Relaxed structures: R-3m RbErS2(0001) on R-3c Al2O3(0001)

4 cells of RbErS2(0001) on 3 of Al2O3(0001), with [11-20] along [10-10]; the film is strained by +2.8% and +2.8% in the plane and −2.1% along its normal. The learned potential PET-MAD placed the film on the substrate, for up to three pairs of terminations. DFT then relaxed up to 6 Å on each side of the interface, with the rest of the substrate held and the rest of the film rigid, and the same atoms of each slab alone.

The interface (48 Al, 12 Er, 72 O, 12 Rb and 24 S atoms), relaxed in r2SCAN+rVV10:
168
Lattice="0 8.2256 0 -7.1236 -4.1128 0 0 0 53.76" pbc="T T F"
Al -2.374 -1.37 7.131
Al -4.748 2.742 7.131
Al 0.001 2.742 7.131
O -6.32 -2.845 7.323
O -4.053 -1.332 7.323
O -6.249 0.062 7.323
O -1.5 0.062 7.323
O -3.945 1.268 7.323
O -6.427 2.781 7.323
O -1.678 2.781 7.323
O -3.874 4.175 7.323
O -1.571 5.381 7.323
Al -2.374 1.37 8.206
Al -4.749 5.483 8.206
Al 0 5.483 8.206
Al -4.749 0 8.469
Al 0 0 8.469
Al -2.374 4.112 8.469
O -5.489 -1.463 9.469
O -3.112 0.089 9.47
O -5.646 1.371 9.471
O -0.896 1.371 9.471
O -3.115 2.649 9.469
O -5.486 4.202 9.47
O -0.737 4.202 9.47
O -3.271 5.484 9.471
O -0.74 6.762 9.469
Al -4.749 2.741 10.345
Al 0 2.741 10.345
Al -2.374 6.854 10.345
Al -4.749 -2.742 10.802
Al -2.375 1.371 10.802
Al 0 5.484 10.802
O -6.396 -2.631 11.647
O -3.829 -1.371 11.647
O -6.396 -0.111 11.647
O -1.647 -0.111 11.647
O -4.022 1.482 11.647
O -6.203 2.742 11.647
O -1.454 2.742 11.647
O -4.022 4.001 11.647
O -1.647 5.595 11.647
Al -4.749 0 12.485
Al 0 0 12.485
Al -2.374 4.113 12.485
Al -2.374 -1.371 12.968
Al -4.749 2.742 12.968
Al 0 2.742 12.968
O -5.476 -1.259 13.806
O -3.295 0 13.806
O -5.476 1.26 13.806
O -0.727 1.259 13.806
O -3.102 2.853 13.806
O -5.669 4.113 13.806
O -0.92 4.113 13.806
O -3.102 5.372 13.806
O -0.727 6.966 13.806
Al -4.749 -2.742 14.644
Al -2.374 1.371 14.644
Al 0 5.484 14.644
Al -4.749 0 15.127
Al 0 0 15.127
Al -2.374 4.113 15.127
O -6.203 -2.742 15.965
O -4.022 -1.482 15.965
O -6.396 0.111 15.965
O -1.647 0.111 15.965
O -3.829 1.371 15.965
O -6.396 2.63 15.965
O -1.647 2.631 15.965
O -4.022 4.224 15.965
O -1.454 5.484 15.965
Al -2.374 -1.371 16.803
Al -4.749 2.742 16.803
Al 0 2.742 16.803
Al -4.749 -2.742 17.285
Al -2.374 1.371 17.285
Al 0 5.484 17.285
O -5.669 -1.371 18.123
O -3.102 -0.111 18.123
O -5.476 1.482 18.123
O -0.727 1.482 18.123
O -3.295 2.742 18.123
O -5.476 4.001 18.123
O -0.727 4.001 18.123
O -3.102 5.595 18.123
O -0.92 6.855 18.123
Al -4.763 0.028 18.995
Al -7.093 4.115 18.994
Al -2.392 4.084 18.98
Al -2.373 6.855 19.304
Al -7.117 -1.371 19.48
Al -4.754 2.743 19.456
O -6.388 -2.867 20.291
O -6.194 0.012 20.295
O -4.013 1.284 20.303
O -6.389 2.837 20.313
O -1.661 2.855 20.289
O -3.847 4.104 20.307
O -3.921 -1.304 20.356
O -1.534 -0.055 20.353
O -1.652 5.476 20.358
Al -2.373 1.41 21.338
Al -4.781 -2.76 21.376
Al -7.096 1.362 21.372
Al -7.114 -4.084 21.628
Al -4.788 0 21.629
Al -2.354 4.077 21.596
Al -2.391 -1.375 21.819
O -3.163 0.084 22.371
O -0.827 1.396 22.437
O -0.756 4.144 22.436
O -3.229 5.436 22.386
O -0.754 6.824 22.43
O -5.485 -1.415 22.452
O -5.621 1.323 22.511
O -3.082 2.707 22.529
O -5.557 4.202 22.509
Al -4.758 2.746 22.777
Al -7.069 -1.363 23.182
Rb -1.995 0.476 24.658
Rb -1.883 5.178 24.66
S -0.112 2.791 25.685
S -4.173 0.834 26.673
S -4.134 4.892 26.66
S -0.583 6.967 26.724
Er -6.498 -3.285 27.805
Er -6.497 0.804 27.87
Er -3 -1.254 28.035
Er -3.188 2.859 28.064
S -5.431 -1.26 29.344
S -1.746 0.884 29.323
S -1.754 4.837 29.34
S -5.429 2.863 29.401
Rb -4.19 0.801 31.671
Rb -0.628 2.857 31.671
Rb -4.19 4.914 31.671
Rb -0.628 6.97 31.671
S -6.565 -3.312 33.981
S -3.003 -1.255 33.981
S -6.565 0.801 33.981
S -3.003 2.857 33.981
Er -5.377 -1.255 35.395
Er -1.815 0.801 35.395
Er -5.377 2.857 35.395
Er -1.815 4.914 35.395
S -4.191 0.8 36.809
S -0.629 2.857 36.809
S -4.191 4.913 36.809
S -0.629 6.97 36.809
Rb -6.565 -3.312 39.12
Rb -3.003 -1.255 39.12
Rb -6.565 0.801 39.12
Rb -3.003 2.857 39.12
S -5.362 -1.256 41.413
S -1.835 0.8 41.414
S -5.362 2.857 41.413
S -1.835 4.913 41.414
Er -0.607 2.853 42.846
Er -0.607 6.966 42.846
Er -4.215 0.796 42.898
Er -4.215 4.909 42.898
S -6.576 -3.313 44.299
S -2.989 -1.258 44.327
S -6.576 0.8 44.299
S -2.989 2.855 44.327
Rb -1.794 0.797 46.355
Rb -1.794 4.909 46.355

The strained slab of R-3m RbErS2(0001) alone (12 Er, 12 Rb and 24 S atoms), relaxed in r2SCAN+rVV10:
48
Lattice="0 8.2256 0 -7.1236 -4.1128 0 0 0 35.84" pbc="T T F"
Rb -1.862 0.76 7.049
Rb -1.862 4.87 7.049
S -0.659 2.816 9.026
S -0.66 6.929 9.025
S -4.203 0.761 9.054
S -4.203 4.873 9.054
Er -6.558 -3.354 10.432
Er -6.558 0.759 10.432
Er -3.051 -1.297 10.478
Er -3.051 2.815 10.478
S -5.417 -1.298 11.87
S -1.821 0.758 11.873
S -5.417 2.814 11.871
S -1.821 4.871 11.873
Rb -4.211 0.76 14.194
Rb -0.649 2.816 14.194
Rb -4.211 4.872 14.194
Rb -0.649 6.929 14.194
S -6.586 -3.353 16.505
S -3.024 -1.297 16.505
S -6.586 0.76 16.505
S -3.024 2.816 16.505
Er -5.398 -1.296 17.919
Er -1.836 0.76 17.919
Er -5.398 2.816 17.919
Er -1.836 4.873 17.919
S -4.211 0.759 19.333
S -0.65 2.816 19.333
S -4.211 4.872 19.333
S -0.65 6.928 19.333
Rb -6.585 -3.353 21.644
Rb -3.024 -1.297 21.644
Rb -6.585 0.76 21.644
Rb -3.024 2.816 21.644
S -5.383 -1.297 23.937
S -1.856 0.759 23.938
S -5.383 2.816 23.937
S -1.856 4.872 23.938
Er -4.236 0.755 25.422
Er -0.628 2.812 25.369
Er -4.236 4.867 25.422
Er -0.628 6.925 25.369
S -6.597 -3.354 26.822
S -6.597 0.759 26.822
S -3.01 -1.299 26.85
S -3.01 2.814 26.85
Rb -1.815 0.755 28.878
Rb -1.815 4.868 28.878
